Relaxed surfaces of Nb4Cu3 (P6/mmm)

Miller indices refer to the conventional cell with roughly a = 5.0 Å, c = 5.1 Å. A slab's termination, or an adsorbate's site, needn't be the most stable one. Unless it was free, the lattice is the bulk crystal's, which may come from another functional.

A (0001) slab (6 Cu and 8 Nb atoms), relaxed in RPBE with the first 7 atoms held:
14
Lattice="5.0046 0 0 -2.5023 4.3341 0 0 0 23.6412" pbc="T T F"
Nb 0 0 6.198
Nb 2.502 1.445 7.411
Nb 0 2.889 7.411
Nb 0 0 8.576
Cu 2.502 0 9.906
Cu -1.251 2.167 9.906
Cu 1.251 2.167 9.906
Nb 0 0 11.304
Nb 2.502 1.445 12.412
Nb 0 2.889 12.412
Nb 0 0 13.715
Cu 2.502 0 14.845
Cu -1.251 2.167 14.845
Cu 1.251 2.167 14.845

A (0001) slab (6 Cu and 8 Nb atoms), relaxed in RPBE with the first 7 atoms held:
14
Lattice="5.0046 0 0 -2.5023 4.3341 0 0 0 23.6412" pbc="T T F"
Cu 2.502 0 6.273
Cu -1.251 2.167 6.273
Cu 1.251 2.167 6.273
Nb 0 0 7.467
Nb 2.502 1.445 8.688
Nb 0 2.889 8.688
Nb 0 0 9.906
Cu 2.502 0 11.228
Cu -1.251 2.167 11.228
Cu 1.251 2.167 11.228
Nb 0 0 12.617
Nb 2.502 1.445 13.738
Nb 0 2.889 13.738
Nb 0 0 14.981

A (0001) slab with Cl added as an adsorbate (1 Cl, 18 Cu and 24 Nb atoms), relaxed in RPBE with the first 21 atoms held:
43
Lattice="0 8.6683 0 -7.5069 4.3341 0 0 0 23.6412" pbc="T T F"
Cu -3.753 2.167 6.273
Cu -1.251 2.167 6.273
Cu -5.005 4.334 6.273
Cu 0 4.334 6.273
Cu -6.256 6.501 6.273
Cu -3.753 6.501 6.273
Cu -1.251 6.501 6.273
Cu -2.502 8.668 6.273
Cu -6.256 10.835 6.273
Nb 0 0 7.467
Nb -2.502 4.334 7.467
Nb -5.005 8.668 7.467
Nb -2.502 1.445 8.688
Nb -5.005 2.889 8.688
Nb 0 2.889 8.688
Nb -5.005 5.779 8.688
Nb 0 5.779 8.688
Nb -2.502 7.224 8.688
Nb 0 0 9.906
Nb -2.502 4.334 9.906
Nb -5.005 8.668 9.906
Cu -1.255 2.165 11.232
Cu -5.004 4.33 11.232
Cu 0 4.334 11.218
Cu -6.254 6.504 11.209
Cu -3.753 6.501 11.218
Cu -1.253 6.498 11.209
Cu -2.503 8.672 11.232
Cu -6.252 10.837 11.232
Cu -3.753 2.167 11.277
Nb 0 0 12.599
Nb -2.507 4.327 12.624
Nb -5 8.676 12.624
Nb -5.016 5.794 13.706
Nb -0.019 5.781 13.706
Nb -7.488 7.221 13.706
Nb -2.491 7.208 13.706
Nb -2.431 1.404 13.81
Nb -5.076 2.93 13.81
Nb 0 0 14.97
Nb -2.428 4.462 14.984
Nb -5.079 8.54 14.984
Cl -3.753 2.167 15.94

A (0001) slab with Cl added as an adsorbate (1 Cl, 18 Cu and 24 Nb atoms), relaxed in RPBE with the first 21 atoms held:
43
Lattice="0 8.6683 0 -7.5069 4.3341 0 0 0 23.6412" pbc="T T F"
Cu -3.753 2.167 6.273
Cu -1.251 2.167 6.273
Cu -5.005 4.334 6.273
Cu 0 4.334 6.273
Cu -6.256 6.501 6.273
Cu -3.753 6.501 6.273
Cu -1.251 6.501 6.273
Cu -2.502 8.668 6.273
Cu -6.256 10.835 6.273
Nb 0 0 7.467
Nb -2.502 4.334 7.467
Nb -5.005 8.668 7.467
Nb -2.502 1.445 8.688
Nb -5.005 2.889 8.688
Nb 0 2.889 8.688
Nb -5.005 5.779 8.688
Nb 0 5.779 8.688
Nb -2.502 7.224 8.688
Nb 0 0 9.906
Nb -2.502 4.334 9.906
Nb -5.005 8.668 9.906
Cu -3.757 2.171 11.21
Cu -1.249 2.168 11.226
Cu -5.007 4.329 11.21
Cu 0 4.332 11.226
Cu -6.258 6.502 11.226
Cu -3.75 6.505 11.21
Cu -1.256 6.502 11.21
Cu -2.5 8.664 11.21
Cu -6.251 10.836 11.21
Nb -2.508 4.338 12.631
Nb -4.998 8.672 12.631
Nb 0 8.661 12.631
Nb -4.973 5.761 13.578
Nb 0 5.815 13.578
Nb -2.534 10.095 13.578
Nb -5.005 2.889 13.9
Nb 0 2.889 13.922
Nb -2.502 7.224 13.9
Nb 0 0.083 15.011
Nb -2.43 4.292 15.011
Nb -5.077 8.627 15.011
Cl 0 2.889 16.477

A (0001) slab (18 Cu and 24 Nb atoms), relaxed in RPBE with the first 21 atoms held:
42
Lattice="0 8.6683 0 -7.5069 4.3341 0 0 0 23.6412" pbc="T T F"
Cu -3.753 2.167 6.273
Cu -1.251 2.167 6.273
Cu -5.005 4.334 6.273
Cu 0 4.334 6.273
Cu -6.256 6.501 6.273
Cu -3.753 6.501 6.273
Cu -1.251 6.501 6.273
Cu -2.502 8.668 6.273
Cu -6.256 10.835 6.273
Nb 0 0 7.467
Nb -2.502 4.334 7.467
Nb -5.005 8.668 7.467
Nb -2.502 1.445 8.688
Nb -5.005 2.889 8.688
Nb 0 2.889 8.688
Nb -5.005 5.779 8.688
Nb 0 5.779 8.688
Nb -2.502 7.224 8.688
Nb 0 0 9.906
Nb -2.502 4.334 9.906
Nb -5.005 8.668 9.906
Cu -3.753 2.167 11.227
Cu -1.251 2.167 11.228
Cu -5.005 4.334 11.228
Cu 0 4.334 11.228
Cu -6.256 6.501 11.227
Cu -3.753 6.501 11.228
Cu -1.251 6.501 11.227
Cu -2.502 8.668 11.228
Cu -6.256 10.835 11.228
Nb 0 0 12.611
Nb -2.502 4.334 12.611
Nb -5.005 8.668 12.611
Nb -2.503 1.445 13.741
Nb -5.004 2.889 13.741
Nb 0 2.89 13.741
Nb -5.004 5.779 13.741
Nb 0 5.779 13.741
Nb -2.503 7.224 13.741
Nb 0 0 14.973
Nb -2.5 4.338 14.973
Nb -5.007 8.665 14.973

A (0001) slab with OH added as an adsorbate (18 Cu, 1 H, 24 Nb and 1 O atoms), relaxed in RPBE with the first 21 atoms held:
44
Lattice="0 8.6683 0 -7.5069 4.3341 0 0 0 23.6412" pbc="T T F"
Cu -3.753 2.167 6.273
Cu -1.251 2.167 6.273
Cu -5.005 4.334 6.273
Cu 0 4.334 6.273
Cu -6.256 6.501 6.273
Cu -3.753 6.501 6.273
Cu -1.251 6.501 6.273
Cu -2.502 8.668 6.273
Cu -6.256 10.835 6.273
Nb 0 0 7.467
Nb -2.502 4.334 7.467
Nb -5.005 8.668 7.467
Nb -2.502 1.445 8.688
Nb -5.005 2.889 8.688
Nb 0 2.889 8.688
Nb -5.005 5.779 8.688
Nb 0 5.779 8.688
Nb -2.502 7.224 8.688
Nb 0 0 9.906
Nb -2.502 4.334 9.906
Nb -5.005 8.668 9.906
Cu -4.999 4.329 11.218
Cu -6.262 6.501 11.222
Cu -3.749 6.494 11.199
Cu -1.249 6.494 11.218
Cu -7.506 8.661 11.235
Cu -2.498 8.674 11.224
Cu -6.254 10.832 11.217
Cu -3.748 10.831 11.237
Cu -1.247 2.161 11.278
Nb -2.491 4.315 12.634
Nb -5.001 8.663 12.595
Nb -7.499 12.989 12.608
Nb -5.029 5.787 13.667
Nb -2.498 7.243 13.669
Nb -7.491 10.116 13.731
Nb -5.017 11.545 13.739
Nb -7.467 7.264 13.815
Nb -2.554 10.096 13.815
Nb -2.753 4.736 14.973
Nb -5.074 8.79 14.968
Nb -7.478 12.965 14.981
O -1.059 1.838 15.453
H -1.268 2.205 16.328

A (0001) slab with OH added as an adsorbate (18 Cu, 1 H, 24 Nb and 1 O atoms), relaxed in RPBE with the first 21 atoms held:
44
Lattice="0 8.6683 0 -7.5069 4.3341 0 0 0 23.6412" pbc="T T F"
Cu -3.753 2.167 6.273
Cu -1.251 2.167 6.273
Cu -5.005 4.334 6.273
Cu 0 4.334 6.273
Cu -6.256 6.501 6.273
Cu -3.753 6.501 6.273
Cu -1.251 6.501 6.273
Cu -2.502 8.668 6.273
Cu -6.256 10.835 6.273
Nb 0 0 7.467
Nb -2.502 4.334 7.467
Nb -5.005 8.668 7.467
Nb -2.502 1.445 8.688
Nb -5.005 2.889 8.688
Nb 0 2.889 8.688
Nb -5.005 5.779 8.688
Nb 0 5.779 8.688
Nb -2.502 7.224 8.688
Nb 0 0 9.906
Nb -2.502 4.334 9.906
Nb -5.005 8.668 9.906
Cu -1.256 2.166 11.236
Cu -5.003 4.329 11.236
Cu 0 4.334 11.219
Cu -6.255 6.502 11.213
Cu -3.753 6.501 11.219
Cu -1.252 6.5 11.213
Cu -2.504 8.673 11.236
Cu -6.251 10.837 11.236
Cu -3.753 2.167 11.285
Nb 0 0 12.601
Nb -2.501 4.337 12.608
Nb -5.006 8.666 12.608
Nb -5.014 5.787 13.72
Nb -0.012 5.782 13.72
Nb -7.495 7.22 13.72
Nb -2.493 7.215 13.72
Nb -2.432 1.404 13.836
Nb -5.075 2.93 13.836
Nb 0 0 14.971
Nb -2.442 4.439 14.957
Nb -5.065 8.563 14.957
O -3.753 2.167 15.466
H -3.753 2.167 16.435

A (0001) slab with OH added as an adsorbate (18 Cu, 1 H, 24 Nb and 1 O atoms), relaxed in RPBE with the first 21 atoms held:
44
Lattice="0 8.6683 0 -7.5069 4.3341 0 0 0 23.6412" pbc="T T F"
Cu -3.753 2.167 6.273
Cu -1.251 2.167 6.273
Cu -5.005 4.334 6.273
Cu 0 4.334 6.273
Cu -6.256 6.501 6.273
Cu -3.753 6.501 6.273
Cu -1.251 6.501 6.273
Cu -2.502 8.668 6.273
Cu -6.256 10.835 6.273
Nb 0 0 7.467
Nb -2.502 4.334 7.467
Nb -5.005 8.668 7.467
Nb -2.502 1.445 8.688
Nb -5.005 2.889 8.688
Nb 0 2.889 8.688
Nb -5.005 5.779 8.688
Nb 0 5.779 8.688
Nb -2.502 7.224 8.688
Nb 0 0 9.906
Nb -2.502 4.334 9.906
Nb -5.005 8.668 9.906
Cu -1.25 2.16 11.23
Cu -5.006 4.332 11.225
Cu 0 4.33 11.228
Cu -6.257 6.495 11.23
Cu -3.755 6.498 11.229
Cu -1.251 6.496 11.215
Cu -2.501 8.666 11.225
Cu -6.256 10.83 11.215
Cu -3.752 10.832 11.229
Nb -2.504 4.331 12.612
Nb 0 8.648 12.551
Nb -5.003 8.665 12.612
Nb -5.028 2.918 13.701
Nb 0 2.867 13.718
Nb 0 5.82 13.729
Nb -2.479 7.252 13.701
Nb -2.474 1.447 13.759
Nb -5.033 5.781 13.759
Nb -2.488 4.567 14.966
Nb -5.019 8.902 14.966
Nb 0 0.27 15.136
O 0 0.476 17.064
H 0 1.285 17.595
